Relaxed structures: Pnma MgB4(001) on C2/c SrAl4O7(100)

2 cells of MgB4(001) on 1 of SrAl4O7(100), with [100] along [001]; the film is strained by +2.9% and +1.2% in the plane and −0.7% along its normal. The learned potential PET-MAD placed the film on the substrate, for up to three pairs of terminations. DFT then relaxed up to 6 Å on each side of the interface, with the rest of the substrate held and the rest of the film rigid, and the same atoms of each slab alone.

The interface (24 Al, 96 B, 24 Mg, 42 O and 6 Sr atoms), relaxed in r2SCAN+rVV10:
192
Lattice="5.5341 0 0 0 9.0115 0 0 0 53.76" pbc="T T F"
O 3.358 8.813 6.873
Sr 4.38 6.594 7.162
O 5.155 2.238 7.841
O 3.278 4.504 7.834
Al 4.396 0.752 7.972
O 0.365 4.993 7.994
Al 2.046 8.602 8.13
Al 4.732 3.768 8.452
O 2.351 6.946 8.478
Al 1.942 5.258 8.616
O 0.226 8.619 8.588
O 2.951 0.815 9.046
O 4.585 3.908 10.288
O 1.818 4.798 10.329
Al 0.209 8.197 10.474
Al 2.981 0.793 10.776
O 5.219 6.613 10.947
Al 0.226 4.976 11.14
O 4.569 0.251 11.223
Al 3.043 3.896 11.224
O 1.743 8.633 11.193
O 2.549 2.282 11.491
Sr 0.548 1.714 12.714
O 0.548 4.277 12.714
O 3.315 4.734 12.714
Sr 3.315 7.298 12.714
O 2.1 0.35 14.2
Al 3.673 3.968 14.234
Al 0.906 5.043 14.234
O 4.867 8.661 14.2
O 4.215 2.335 14.279
O 1.448 6.676 14.279
Al 3.674 0.784 14.818
Al 0.907 8.228 14.818
O 2.083 4.002 15.092
O 4.85 5.009 15.092
O 3.581 0.504 16.585
O 0.814 8.508 16.585
Al 1.991 3.722 16.859
Al 4.758 5.29 16.859
Al 1.992 0.538 17.443
O 1.449 2.171 17.398
O 4.216 6.841 17.398
Al 4.759 8.474 17.443
O 3.564 4.156 17.477
O 0.797 4.856 17.477
O 5.116 0.229 18.963
Sr 5.116 2.792 18.963
Sr 2.349 6.22 18.963
O 2.349 8.783 18.963
Al 2.719 0.581 20.464
O 1.152 4.161 20.504
O 3.901 4.888 20.461
Al 5.494 8.467 20.464
O 3.287 2.207 20.598
O 0.539 6.847 20.709
Al 5.463 5.26 21.147
O 1.068 0.647 21.224
Al 2.735 3.766 21.157
O 3.877 8.468 21.234
O 5.311 4.784 22.871
Al 1.043 0.851 22.985
O 2.585 4.031 22.963
Al 3.836 8.23 22.99
O 2.526 0.188 23.48
O 3.574 6.643 23.618
O 5.359 8.765 23.584
Al 0.999 3.841 23.762
O 0.459 2.22 23.884
Al 3.843 4.952 24.01
Sr 1.354 7.088 24.434
O 0.7 4.8 25.184
Mg 5.105 1.034 25.312
B 3.231 4.708 26.182
B 3.225 0.073 26.448
B 1.461 4.668 26.398
B 1.485 0.126 26.514
Mg 4.507 6.959 26.691
B 2.478 3.256 26.838
B 2.469 1.551 26.857
B 2.398 6.049 26.958
B 2.376 7.741 26.999
B 1.039 1.022 27.95
B 1.068 3.773 27.907
B 1.015 5.508 27.941
B 0.993 8.289 27.993
Mg 4.289 4.264 28.244
Mg 4.319 0.485 28.412
B 2.1 2.406 28.491
B 0.268 2.404 28.562
B 0.214 6.896 28.623
B 2.02 6.885 28.576
B 3.025 2.395 29.97
B 4.856 2.403 30.037
B 3.002 6.896 29.999
B 4.818 6.894 30.044
Mg 1.564 0.133 30.122
Mg 1.539 4.684 30.085
B 3.82 3.789 30.626
B 3.825 5.505 30.619
B 3.818 8.29 30.631
B 3.813 1.012 30.655
B 5.263 1.533 31.587
B 5.258 3.262 31.588
B 5.263 6.039 31.587
B 5.258 7.768 31.588
Mg 2 2.414 32.118
Mg 2 6.92 32.118
B 0.515 0.139 32.245
B 4.225 0.132 32.197
B 0.515 4.645 32.245
B 4.225 4.638 32.197
B 1.459 0.132 33.705
B 3.283 0.139 33.657
B 1.459 4.637 33.705
B 3.283 4.645 33.657
Mg 4.766 2.414 33.785
Mg 4.766 6.92 33.785
B 2.498 1.533 34.318
B 2.493 3.263 34.317
B 2.498 6.038 34.318
B 2.493 7.769 34.317
B 1.032 1.015 35.256
B 1.041 3.79 35.257
B 1.032 5.521 35.256
B 1.041 8.296 35.257
Mg 4.304 0.143 35.789
Mg 4.304 4.649 35.789
B 0.248 2.408 35.916
B 2.07 2.415 35.868
B 0.248 6.913 35.916
B 2.07 6.921 35.868
B 3.015 2.405 37.328
B 3.015 6.911 37.328
B 4.838 2.417 37.377
B 4.838 6.923 37.377
Mg 1.535 0.133 37.454
Mg 1.535 4.639 37.454
B 3.799 1.015 37.986
B 3.808 3.79 37.986
B 3.799 5.521 37.986
B 3.808 8.295 37.986
B 5.263 1.533 38.928
B 5.258 3.262 38.928
B 5.263 6.039 38.928
B 5.258 7.768 38.928
B 4.225 0.132 39.537
Mg 2 2.414 39.459
B 4.225 4.638 39.537
Mg 2 6.92 39.459
B 0.515 0.139 39.586
B 0.515 4.645 39.586
B 1.459 0.132 41.046
B 3.283 0.139 40.998
B 1.459 4.637 41.046
B 3.283 4.645 40.998
Mg 4.766 2.414 41.125
Mg 4.766 6.92 41.125
B 2.498 1.533 41.658
B 2.493 3.263 41.658
B 2.498 6.038 41.658
B 2.493 7.769 41.658
B 1.041 1.008 42.597
B 1.04 3.783 42.599
B 1.041 5.514 42.597
B 1.04 8.289 42.599
Mg 4.319 0.16 43.115
Mg 4.319 4.666 43.115
B 2.063 2.393 43.22
B 2.063 6.899 43.22
B 0.242 2.395 43.256
B 0.242 6.901 43.256
B 2.993 2.395 44.7
B 4.813 2.392 44.683
B 2.993 6.901 44.7
B 4.813 6.898 44.683
Mg 1.592 0.143 44.782
Mg 1.592 4.649 44.782
B 3.808 1.021 45.336
B 3.811 3.77 45.333
B 3.808 5.527 45.336
B 3.811 8.276 45.333
B 5.294 1.553 46.294
B 5.294 3.236 46.29
B 5.294 6.059 46.294
B 5.294 7.742 46.29
B 4.468 0.141 46.636
B 4.468 4.646 46.636
B 0.623 0.141 46.842
B 0.623 4.646 46.842
Mg 1.929 2.403 46.919
Mg 1.929 6.909 46.919

The strained slab of Pnma MgB4(001) alone (96 B and 24 Mg atoms), relaxed in r2SCAN+rVV10:
120
Lattice="5.5341 0 0 0 9.0115 0 0 0 33.6" pbc="T T F"
Mg 4.662 2.404 6.521
Mg 4.662 6.91 6.521
B 3.33 0.15 6.568
B 3.33 4.655 6.568
B 1.693 0.149 6.81
B 1.693 4.655 6.81
B 2.498 1.569 7.141
B 2.498 3.236 7.142
B 2.498 6.075 7.141
B 2.498 7.742 7.142
B 0.997 1.024 8.115
B 0.998 3.782 8.118
B 0.997 5.529 8.115
B 0.998 8.288 8.118
Mg 4.332 0.152 8.622
Mg 4.332 4.657 8.622
B 0.168 2.403 8.728
B 0.169 6.908 8.728
B 1.956 2.402 8.766
B 1.957 6.908 8.766
B 2.944 2.401 10.189
B 4.76 2.401 10.2
B 2.944 6.907 10.189
B 4.76 6.907 10.2
Mg 1.523 0.165 10.312
Mg 1.523 4.67 10.312
B 3.76 1.014 10.825
B 3.758 3.79 10.822
B 3.76 5.52 10.825
B 3.758 8.296 10.822
B 5.216 1.54 11.763
B 5.21 3.27 11.764
B 5.216 6.046 11.763
B 5.21 7.775 11.764
Mg 1.953 2.422 12.294
Mg 1.953 6.928 12.294
B 0.468 0.146 12.421
B 4.178 0.139 12.373
B 4.178 4.645 12.373
B 0.468 4.652 12.421
B 3.235 0.146 13.834
B 3.235 4.652 13.834
B 1.412 0.139 13.881
B 1.412 4.645 13.881
Mg 4.719 2.421 13.961
Mg 4.719 6.927 13.961
B 2.451 1.54 14.494
B 2.446 3.27 14.493
B 2.451 6.046 14.494
B 2.446 7.776 14.493
B 0.985 1.022 15.433
B 0.994 3.798 15.433
B 0.985 5.528 15.433
B 0.994 8.303 15.433
Mg 4.257 0.15 15.965
B 2.023 2.422 16.044
Mg 4.257 4.656 15.965
B 2.023 6.928 16.044
B 0.201 2.415 16.093
B 0.201 6.92 16.093
B 2.967 2.412 17.504
B 2.967 6.918 17.504
Mg 1.488 0.141 17.63
B 4.791 2.424 17.553
Mg 1.488 4.646 17.63
B 4.791 6.93 17.553
B 3.752 1.022 18.162
B 3.76 3.797 18.162
B 3.752 5.528 18.162
B 3.76 8.303 18.162
B 5.216 1.54 19.104
B 5.21 3.27 19.105
B 5.216 6.046 19.104
B 5.21 7.775 19.105
Mg 1.953 2.422 19.635
Mg 1.953 6.928 19.635
B 4.178 0.139 19.714
B 4.178 4.645 19.714
B 0.468 0.146 19.762
B 0.468 4.652 19.762
B 1.412 0.139 21.222
B 3.235 0.146 21.174
B 1.412 4.645 21.222
B 3.235 4.652 21.174
Mg 4.719 2.421 21.302
Mg 4.719 6.927 21.302
B 2.451 1.54 21.835
B 2.446 3.27 21.834
B 2.451 6.046 21.835
B 2.446 7.776 21.834
B 0.994 1.015 22.773
B 0.993 3.791 22.775
B 0.994 5.521 22.773
B 0.993 8.296 22.775
Mg 4.272 0.168 23.291
Mg 4.272 4.673 23.291
B 0.195 2.402 23.432
B 2.016 2.401 23.397
B 0.195 6.908 23.432
B 2.016 6.906 23.397
B 2.946 2.402 24.876
B 4.765 2.4 24.86
B 2.946 6.908 24.876
B 4.765 6.905 24.86
Mg 1.545 0.15 24.958
Mg 1.545 4.656 24.958
B 3.761 1.028 25.512
B 3.764 3.777 25.51
B 3.761 5.534 25.512
B 3.764 8.283 25.51
B 5.247 1.56 26.47
B 5.247 3.244 26.466
B 5.247 6.066 26.47
B 5.247 7.749 26.466
B 4.421 0.148 26.812
B 4.421 4.654 26.812
B 0.575 0.148 27.018
B 0.575 4.654 27.018
Mg 1.882 2.41 27.095
Mg 1.882 6.916 27.095

The interface (24 Al, 96 B, 24 Mg, 42 O and 6 Sr atoms), relaxed in r2SCAN+rVV10:
192
Lattice="5.5341 0 0 0 9.0115 0 0 0 53.76" pbc="T T F"
O 3.358 8.813 6.784
Sr 4.38 6.594 7.074
O 3.278 4.504 7.745
O 5.155 2.238 7.752
Al 4.396 0.752 7.883
O 0.365 4.993 7.906
Al 2.046 8.602 8.042
Al 4.732 3.768 8.363
O 2.351 6.946 8.39
Al 1.942 5.258 8.528
O 0.226 8.619 8.5
O 2.951 0.815 8.958
O 4.585 3.908 10.199
O 1.818 4.798 10.24
Al 0.209 8.197 10.386
Al 2.981 0.793 10.688
O 5.219 6.613 10.858
O 4.569 0.251 11.135
Al 3.043 3.896 11.136
Al 0.226 4.976 11.052
O 1.743 8.633 11.105
O 2.549 2.282 11.402
Sr 0.548 1.714 12.625
O 0.548 4.277 12.625
O 3.315 4.734 12.625
Sr 3.315 7.298 12.625
O 2.1 0.35 14.112
Al 3.673 3.968 14.146
Al 0.906 5.043 14.146
O 4.867 8.661 14.112
O 4.215 2.335 14.19
O 1.448 6.676 14.19
Al 3.674 0.784 14.729
Al 0.907 8.228 14.729
O 2.083 4.002 15.003
O 4.85 5.009 15.003
O 3.581 0.504 16.497
O 0.814 8.508 16.497
Al 1.991 3.722 16.77
Al 4.758 5.29 16.77
O 1.449 2.171 17.31
O 4.216 6.841 17.31
Al 1.992 0.538 17.354
O 3.564 4.156 17.388
O 0.797 4.856 17.388
Al 4.759 8.474 17.354
O 5.116 0.229 18.875
Sr 5.116 2.792 18.875
Sr 2.349 6.22 18.875
O 2.349 8.783 18.875
O 3.184 2.213 20.219
O 3.957 4.877 20.34
Al 2.647 0.599 20.354
O 1.147 4.225 20.408
Al 5.427 8.519 20.44
O 0.458 6.893 20.585
Al 2.749 3.734 20.886
Al 5.475 5.313 21.082
O 1.103 0.563 21.277
O 3.818 8.653 21.267
O 2.799 3.793 22.628
O 5.463 4.946 22.915
Al 3.704 8.211 22.99
Al 0.931 0.737 23.06
O 3.264 6.563 23.213
Al 1.235 3.809 23.53
O 5.312 8.532 23.471
O 0.573 2.276 23.648
Al 3.711 4.948 23.693
O 2.415 0.098 23.861
Sr 1.13 6.863 24.433
O 2.163 4.679 24.765
Mg 2.696 0.703 25.754
B 4.903 1.096 26.346
B 4.858 3.954 26.288
B 4.723 5.557 26.339
B 4.778 8.459 26.403
B 4.047 2.509 26.64
Mg 2.598 4.425 26.586
B 3.94 7.015 26.578
B 0.228 2.488 26.867
B 0.048 7.068 27.044
B 1.356 2.501 28.172
B 3.139 2.505 28.187
B 1.318 7.001 28.172
B 3.093 6.997 28.17
Mg 5.473 4.753 28.348
Mg 0.042 0.291 28.359
B 2.207 1.096 28.77
B 2.148 3.885 28.849
B 2.153 5.6 28.806
B 2.2 8.414 28.763
B 3.602 1.628 29.736
B 3.601 3.367 29.746
B 3.583 6.136 29.724
B 3.581 7.876 29.729
Mg 0.318 2.515 30.292
Mg 0.296 7.03 30.289
B 2.597 0.249 30.367
B 4.407 0.242 30.403
B 2.588 4.752 30.377
B 4.392 4.757 30.414
B 1.633 0.244 31.826
B 1.633 4.75 31.826
B 5.344 0.256 31.874
B 5.344 4.761 31.874
Mg 3.113 2.478 31.951
Mg 3.113 6.984 31.951
B 0.84 1.629 32.483
B 0.849 3.36 32.483
B 0.84 6.134 32.483
B 0.849 7.865 32.483
B 4.924 1.101 33.426
B 4.919 3.878 33.425
B 4.924 5.607 33.426
B 4.919 8.383 33.425
Mg 2.648 0.253 33.956
B 0.422 2.477 34.035
Mg 2.648 4.759 33.956
B 0.422 6.982 34.035
B 4.133 2.484 34.083
B 4.133 6.989 34.083
B 1.365 2.484 35.496
B 3.189 2.476 35.543
B 1.365 6.99 35.496
B 3.189 6.982 35.543
Mg 5.415 0.253 35.623
Mg 5.415 4.759 35.623
B 2.154 1.102 36.155
B 2.149 3.877 36.156
B 2.154 5.607 36.155
B 2.149 8.383 36.156
B 3.607 1.629 37.095
B 3.616 3.36 37.095
B 3.607 6.135 37.095
B 3.616 7.866 37.095
Mg 0.344 2.488 37.627
Mg 0.344 6.994 37.627
B 2.578 0.254 37.706
B 2.578 4.76 37.706
B 4.4 0.246 37.755
B 4.4 4.752 37.755
B 1.633 0.244 39.166
B 5.344 0.256 39.215
B 1.633 4.75 39.166
B 5.344 4.761 39.215
Mg 3.113 2.478 39.292
Mg 3.113 6.984 39.292
B 0.84 1.629 39.824
B 0.849 3.36 39.824
B 0.84 6.134 39.824
B 0.849 7.865 39.824
B 4.924 1.101 40.767
B 4.919 3.878 40.766
B 4.924 5.607 40.767
B 4.919 8.383 40.766
Mg 2.648 0.253 41.297
Mg 2.648 4.759 41.297
B 0.422 2.477 41.376
B 4.133 2.484 41.424
B 0.422 6.982 41.376
B 4.133 6.989 41.424
B 1.377 2.481 42.826
B 1.377 6.986 42.826
B 3.185 2.482 42.886
B 3.185 6.988 42.886
Mg 5.405 0.231 42.984
Mg 5.405 4.737 42.984
B 2.153 1.091 43.513
B 2.153 3.874 43.511
B 2.153 5.596 43.513
B 2.153 8.379 43.511
B 3.583 1.618 44.456
B 3.583 3.346 44.456
B 3.583 6.124 44.456
B 3.583 7.852 44.456
Mg 0.281 2.488 44.864
Mg 0.281 6.994 44.864
B 2.607 0.229 45.082
B 4.392 0.229 45.14
B 2.607 4.734 45.082
B 4.392 4.735 45.14
B 5.487 0.224 46.44
B 5.487 4.729 46.44
B 1.666 0.229 46.563
B 1.666 4.735 46.563
Mg 3.105 2.486 46.726
Mg 3.105 6.992 46.726
B 0.824 1.673 46.98
B 0.821 3.286 46.983
B 0.824 6.179 46.98
B 0.821 7.792 46.983

The strained slab of Pnma MgB4(001) alone (96 B and 24 Mg atoms), relaxed in r2SCAN+rVV10:
120
Lattice="5.5341 0 0 0 9.0115 0 0 0 34.56" pbc="T T F"
B 4.839 1.068 7.002
B 4.839 3.93 7.003
B 4.838 5.573 7.002
B 4.838 8.436 7.003
Mg 2.652 0.248 7.126
Mg 2.652 4.749 7.126
B 3.976 2.498 7.239
B 3.975 7.004 7.239
B 0.153 2.499 7.564
B 0.152 7.005 7.565
B 1.328 2.499 8.823
B 3.107 2.499 8.822
B 1.329 7.004 8.823
B 3.107 7.004 8.822
Mg 5.506 0.249 9.023
Mg 5.506 4.754 9.023
B 2.164 1.102 9.453
B 2.165 3.895 9.452
B 2.165 5.608 9.452
B 2.165 8.4 9.452
B 3.588 1.631 10.388
B 3.587 3.365 10.39
B 3.587 6.136 10.387
B 3.587 7.871 10.39
Mg 0.3 2.505 10.947
Mg 0.3 7.011 10.946
B 2.584 0.244 11.023
B 2.584 4.749 11.023
B 4.386 0.246 11.066
B 4.386 4.752 11.066
B 1.621 0.239 12.48
B 5.332 0.25 12.528
B 1.621 4.744 12.48
B 5.332 4.756 12.528
Mg 3.101 2.473 12.606
Mg 3.101 6.978 12.606
B 0.828 1.623 13.137
B 0.836 3.354 13.137
B 0.828 6.129 13.137
B 0.836 7.86 13.137
B 4.912 1.096 14.08
B 4.906 3.872 14.079
B 4.912 5.602 14.08
B 4.906 8.378 14.079
Mg 2.635 0.248 14.61
Mg 2.635 4.754 14.61
B 0.41 2.471 14.689
B 4.12 2.478 14.737
B 0.41 6.977 14.689
B 4.12 6.984 14.737
B 1.353 2.478 16.15
B 1.353 6.984 16.15
B 3.176 2.471 16.197
B 3.176 6.977 16.197
Mg 5.403 0.247 16.277
Mg 5.403 4.753 16.277
B 2.142 1.097 16.809
B 2.137 3.872 16.81
B 2.142 5.602 16.809
B 2.137 8.378 16.81
B 3.595 1.624 17.749
B 3.604 3.355 17.749
B 3.595 6.13 17.749
B 3.604 7.86 17.749
Mg 0.331 2.483 18.281
Mg 0.331 6.988 18.281
B 2.565 0.249 18.36
B 4.387 0.241 18.409
B 4.387 4.747 18.409
B 2.565 4.754 18.36
B 1.621 0.239 19.82
B 1.621 4.744 19.82
B 5.332 0.25 19.869
Mg 3.101 2.473 19.946
B 5.332 4.756 19.869
Mg 3.101 6.978 19.946
B 0.828 1.623 20.478
B 0.836 3.354 20.478
B 0.828 6.129 20.478
B 0.836 7.86 20.478
B 4.912 1.096 21.421
B 4.906 3.872 21.42
B 4.912 5.602 21.421
B 4.906 8.378 21.42
Mg 2.635 0.248 21.951
B 0.41 2.471 22.03
Mg 2.635 4.754 21.951
B 0.41 6.977 22.03
B 4.12 2.478 22.078
B 4.12 6.984 22.078
B 1.365 2.475 23.48
B 3.173 2.477 23.54
B 1.365 6.981 23.48
B 3.173 6.982 23.54
Mg 5.393 0.226 23.638
Mg 5.393 4.731 23.638
B 2.141 1.085 24.167
B 2.14 3.868 24.165
B 2.141 5.591 24.167
B 2.14 8.374 24.165
B 3.571 1.613 25.11
B 3.571 3.341 25.11
B 3.571 6.119 25.11
B 3.571 7.847 25.11
Mg 0.269 2.483 25.519
Mg 0.269 6.989 25.519
B 2.595 0.223 25.736
B 2.595 4.729 25.736
B 4.379 0.224 25.794
B 4.379 4.73 25.794
B 5.475 0.218 27.094
B 5.475 4.724 27.094
B 1.654 0.224 27.217
B 1.654 4.73 27.217
Mg 3.093 2.481 27.38
Mg 3.093 6.987 27.38
B 0.812 1.668 27.634
B 0.809 3.281 27.637
B 0.812 6.174 27.634
B 0.809 7.787 27.637
